Relaxed structures from a DFT study of these cases:
- the reaction Mn(NH3)* + NH3(g) → Mn(NH3)2* at a top Mn atom (originally bonded to 5 Cl) on MnCl2(10-14)
- the reaction Mn(NH3)2* + 2 Cl* → Mn vacancy + MnCl2(NH3)2(g) at a top Mn atom (originally bonded to 5 Cl) on MnCl2(10-14)
- the reaction Mn* + 2 Cl* → Mn vacancy + MnCl2(g) at a top Mn atom (originally bonded to 5 Cl) on MnCl2(10-14)
- the reaction Mn* + 2 Cl* + 2 NH3(g) → Mn vacancy + MnCl2(NH3)2(g) at a top Mn atom (originally bonded to 5 Cl) on MnCl2(10-14)
- the etch reaction MnCl2(s) + 2 NH3(g) → MnCl2(NH3)2(g) of bulk MnCl2 (R-3m)
- a top Mn atom (originally bonded to 5 Cl) carrying 1 NH3 on MnCl2(10-14)
- a top Mn atom (originally bonded to 5 Cl) carrying 2 NH3 on MnCl2(10-14)

They can include metastable forms and reference structures, such as a clean host or a free molecule. Learned potentials proposed many of the starting structures, and made any amorphous part.

A slab (48 Cl, 6 H, 24 Mn and 2 N atoms, net moment 120 μB), relaxed in r2SCAN+rVV10 with the first 18 atoms held:
80
Lattice="13.1473 0 0 5.2802 12.0403 0 0 0 27.5" pbc="T T F"
Cl 13.055 0.14 6
Cl 2.979 2.147 6
Cl 6.051 4.154 6
Cl 9.121 6.161 6
Cl 12.193 8.168 6
Cl 15.264 10.174 6
Cl 8.175 0.903 6.336
Cl 11.246 2.909 6.336
Cl 14.317 4.916 6.336
Cl 4.241 6.923 6.336
Cl 7.312 8.93 6.336
Cl 10.383 10.937 6.336
Mn 10.707 0.38 6.488
Mn 13.779 2.386 6.488
Mn 3.703 4.393 6.488
Mn 6.774 6.4 6.488
Mn 9.845 8.407 6.488
Mn 12.916 10.414 6.488
Mn 8.034 1.117 8.826
Mn 11.106 3.126 8.814
Cl 8.623 3.573 8.846
Mn 14.172 5.155 8.831
Mn 4.082 7.181 8.845
Mn 7.133 9.186 8.842
Mn 10.226 11.166 8.834
Cl 10.537 0.642 8.934
Cl 5.564 1.571 8.879
Cl 13.6 2.658 8.925
Cl 3.522 4.684 8.921
Cl 11.685 5.575 8.859
Cl 6.581 6.694 8.923
Cl 14.753 7.609 8.909
Cl 9.649 8.689 8.921
Cl 4.657 9.623 8.939
Cl 12.746 10.685 8.929
Cl 7.748 11.619 8.893
Cl 3.019 2.161 11.349
Cl 9.107 6.166 11.336
Cl 12.184 8.133 11.343
Cl 7.994 1.242 11.389
Mn 5.5 1.65 11.436
Cl 11.02 3.241 11.374
Mn 8.527 3.707 11.376
Cl 6.051 4.158 11.352
Cl 14.092 5.227 11.379
Mn 11.627 5.685 11.409
Cl 4.017 7.247 11.41
Cl 7.094 9.265 11.403
Cl 10.177 11.262 11.381
Cl 13.081 0.145 11.525
Mn 14.701 7.689 11.477
Mn 4.593 9.729 11.529
Mn 7.676 11.712 11.467
Cl 15.247 10.137 11.669
H 10.406 0.793 13.129
Mn 2.879 2.439 13.785
Mn 5.912 4.395 13.798
Mn 8.938 6.418 13.777
Mn 11.95 8.383 13.777
Cl 5.417 1.892 13.933
Cl 8.448 3.857 13.906
Cl 11.415 5.846 13.922
N 10.894 1.076 13.977
H 10.86 2.093 13.982
Cl 14.429 7.599 14.023
Cl 4.506 9.849 13.996
Cl 7.72 11.97 13.957
Mn 12.986 0.405 14.116
Cl 12.727 10.591 14.083
Cl 13.726 2.771 14.321
Cl 3.599 4.67 14.338
Cl 6.624 6.627 14.345
Cl 9.628 8.652 14.322
Mn 15.099 9.933 14.314
H 10.336 0.75 14.77
N 18.411 12.016 16.252
Cl 15.331 10.921 16.386
H 6.005 11.347 16.437
H 17.532 11.593 16.562
H 13.309 0.792 16.828

A slab (48 Cl, 6 H, 24 Mn and 2 N atoms, net moment 120 μB), relaxed in r2SCAN+rVV10 with the first 18 atoms held:
80
Lattice="13.1473 0 0 5.2802 12.0403 0 0 0 27.5" pbc="T T F"
Cl 13.055 0.14 6
Cl 2.979 2.147 6
Cl 6.051 4.154 6
Cl 9.121 6.161 6
Cl 12.193 8.168 6
Cl 15.264 10.174 6
Cl 8.175 0.903 6.336
Cl 11.246 2.909 6.336
Cl 14.317 4.916 6.336
Cl 4.241 6.923 6.336
Cl 7.312 8.93 6.336
Cl 10.383 10.937 6.336
Mn 10.707 0.38 6.488
Mn 13.779 2.386 6.488
Mn 3.703 4.393 6.488
Mn 6.774 6.4 6.488
Mn 9.845 8.407 6.488
Mn 12.916 10.414 6.488
Mn 8.033 1.118 8.825
Mn 11.104 3.126 8.814
Cl 8.621 3.575 8.842
Mn 14.17 5.155 8.83
Mn 4.081 7.179 8.844
Mn 7.139 9.184 8.844
Mn 10.226 11.167 8.833
Cl 10.536 0.641 8.933
Cl 5.564 1.571 8.882
Cl 13.597 2.657 8.925
Cl 3.519 4.683 8.921
Cl 11.682 5.573 8.861
Cl 6.581 6.695 8.924
Cl 14.753 7.608 8.911
Cl 9.654 8.689 8.921
Cl 4.66 9.621 8.936
Cl 12.746 10.685 8.928
Cl 7.749 11.618 8.896
Cl 6.047 4.158 11.349
Cl 9.111 6.17 11.334
Cl 12.187 8.13 11.343
Cl 7.994 1.247 11.388
Mn 5.498 1.647 11.44
Cl 3.015 2.16 11.35
Cl 11.016 3.238 11.373
Mn 8.525 3.713 11.371
Cl 14.095 5.223 11.379
Mn 11.628 5.68 11.411
Cl 4.019 7.248 11.41
Cl 7.095 9.264 11.405
Cl 10.179 11.258 11.38
Cl 13.086 0.145 11.523
Mn 14.702 7.684 11.48
Mn 4.593 9.732 11.524
Mn 7.682 11.709 11.472
Cl 15.248 10.134 11.666
H 10.391 0.799 13.132
Mn 2.876 2.435 13.785
Mn 5.906 4.397 13.795
Mn 8.937 6.414 13.776
Mn 11.954 8.381 13.777
Cl 5.416 1.895 13.934
Cl 8.445 3.86 13.902
Cl 11.417 5.842 13.92
N 10.885 1.08 13.977
H 10.857 2.097 13.98
Cl 14.433 7.6 14.024
Cl 4.508 9.849 13.992
Cl 7.723 11.97 13.96
Mn 12.976 0.402 14.106
Cl 12.729 10.592 14.08
Cl 13.721 2.769 14.313
Cl 3.594 4.667 14.343
Cl 6.62 6.628 14.337
Cl 9.632 8.646 14.325
Mn 15.1 9.936 14.313
H 10.33 0.758 14.773
N 18.418 12.026 16.244
Cl 15.335 10.927 16.384
H 5.992 11.336 16.425
H 17.531 11.634 16.573
H 13.352 0.804 16.803

A slab (48 Cl, 6 H, 24 Mn and 2 N atoms, net moment 120 μB), relaxed in r2SCAN+rVV10 with the first 18 atoms held:
80
Lattice="13.1473 0 0 5.2802 12.0403 0 0 0 27.5" pbc="T T F"
Cl 13.055 0.14 6
Cl 2.979 2.147 6
Cl 6.051 4.154 6
Cl 9.121 6.161 6
Cl 12.193 8.168 6
Cl 15.264 10.174 6
Cl 8.175 0.903 6.336
Cl 11.246 2.909 6.336
Cl 14.317 4.916 6.336
Cl 4.241 6.923 6.336
Cl 7.312 8.93 6.336
Cl 10.383 10.937 6.336
Mn 10.707 0.38 6.488
Mn 13.779 2.386 6.488
Mn 3.703 4.393 6.488
Mn 6.774 6.4 6.488
Mn 9.845 8.407 6.488
Mn 12.916 10.414 6.488
Mn 8.011 1.132 8.831
Mn 11.092 3.145 8.796
Mn 14.172 5.159 8.831
Mn 4.094 7.159 8.842
Mn 7.151 9.177 8.832
Mn 10.227 11.166 8.842
Cl 10.515 0.661 8.928
Cl 5.534 1.584 8.928
Cl 13.598 2.675 8.927
Cl 8.601 3.59 8.858
Cl 3.516 4.666 8.931
Cl 11.685 5.605 8.856
Cl 6.594 6.669 8.92
Cl 14.754 7.609 8.928
Cl 9.673 8.68 8.92
Cl 4.664 9.591 8.876
Cl 12.743 10.694 8.931
Cl 7.771 11.62 8.876
Cl 11.009 3.274 11.329
Cl 13.092 0.086 11.353
Cl 7.971 1.243 11.397
Mn 8.513 3.698 11.389
Cl 6.034 4.137 11.431
Cl 14.087 5.24 11.396
Mn 11.622 5.729 11.388
Cl 9.112 6.176 11.398
Cl 4.035 7.256 11.393
Cl 12.215 8.176 11.432
Cl 7.127 9.215 11.354
Cl 10.163 11.258 11.393
Mn 5.462 1.634 11.492
Mn 14.736 7.694 11.492
Mn 4.645 9.759 11.451
Mn 7.626 11.705 11.451
Cl 2.977 2.148 11.644
Cl 15.265 10.175 11.655
H 11.304 1.271 13.307
H 12.637 2.19 13.333
Mn 9.007 6.335 13.848
N 12.053 1.593 13.912
Cl 8.503 3.809 13.924
Mn 5.944 4.334 13.88
Cl 11.522 5.782 13.923
Mn 12.068 8.334 13.881
Cl 4.622 9.701 13.935
Cl 7.688 11.708 13.936
Cl 5.525 1.787 14.045
Cl 14.571 7.688 14.047
Mn 3.042 2.169 14.168
Mn 15.22 10.108 14.184
Cl 3.625 4.541 14.378
Cl 12.814 10.538 14.38
Cl 6.691 6.55 14.471
Cl 9.737 8.542 14.47
H 11.626 2.193 14.613
Mn 13.132 0.014 14.894
Cl 1.325 2.161 15.807
Cl 15.915 11.643 15.852
H 6.514 10.173 16.369
N 5.976 10.986 16.654
H 5.206 10.661 17.229
H 6.579 11.568 17.227

A molecule (2 Cl, 6 H, 1 Mn and 2 N atoms, net moment 5 μB), relaxed in r2SCAN+rVV10:
11
pbc="F F F"
Mn -0.317 0.667 0.416
Cl -2.196 1.367 -0.634
Cl 1.029 1.114 2.182
N 1.149 0.838 -1.244
H 0.736 1.454 -1.938
H 1.459 0.006 -1.733
H 1.975 1.293 -0.871
N -0.868 -1.436 0.871
H -0.462 -2.192 0.331
H -1.876 -1.51 0.776
H -0.63 -1.601 1.843
